Relaxed crystal structures

ScTe3 (P21/m), relaxed in r2SCAN+rVV10:
{"group": "P2_1/m", "cell": {"a": 5.986, "b": 3.756, "c": 10.731, "beta": 97.5}, "sites": [["Sc", "2e", 0.2166, 0.25, 0.3465], ["Te", "2e", 0.0683, 0.25, 0.8199], ["Te", "2e", 0.6233, 0.25, 0.8482], ["Te", "2e", 0.7303, 0.25, 0.4445]]}

PtTe (R-3m), relaxed in r2SCAN+rVV10:
{"group": "R-3m", "cell": {"a": 3.964, "c": 20.212}, "sites": [["Pt", "6c", 0, 0, 0.1301], ["Te", "6c", 0, 0, 0.4024]]}

Ba2Ni3 (P-3m1), relaxed in r2SCAN+rVV10:
{"group": "P-3m1", "cell": {"a": 4.142, "c": 9.152}, "sites": [["Ba", "2d", "1/3", "2/3", 0.2684], ["Ni", "1a", 0, 0, 0], ["Ni", "2d", "1/3", "2/3", 0.9695]]}

Ba2Ni3 (P-3m1), relaxed in rev-vdW-DF2:
{"group": "P-3m1", "cell": {"a": 4.164, "c": 9.038}, "sites": [["Ba", "2d", "1/3", "2/3", 0.2712], ["Ni", "1a", 0, 0, 0], ["Ni", "2d", "1/3", "2/3", 0.9659]]}

Sr3Ir (Cmcm), relaxed in r2SCAN+rVV10:
{"group": "Cmcm", "cell": {"a": 4.272, "b": 13.705, "c": 9.775}, "sites": [["Sr", "4c", 0, 0.0877, 0.25], ["Sr", "8f", 0, 0.3456, 0.071], ["Ir", "4c", 0, 0.7409, 0.25]]}

Sr3Ir (Pnma), relaxed in r2SCAN+rVV10:
{"group": "Pnma", "cell": {"a": 8.072, "b": 9.984, "c": 6.907}, "sites": [["Sr", "4c", 0.048, 0.25, 0.8517], ["Sr", "8d", 0.1646, 0.0701, 0.3335], ["Ir", "4c", 0.8772, 0.25, 0.4588]]}

Sr3Ir (R-3), relaxed in r2SCAN+rVV10:
{"group": "R-3", "cell": {"a": 7.465, "c": 21.007}, "sites": [["Ir", "6c", 0, 0, 0.3341], ["Sr", "18f", 0.3174, 0.3352, 0.4102]]}
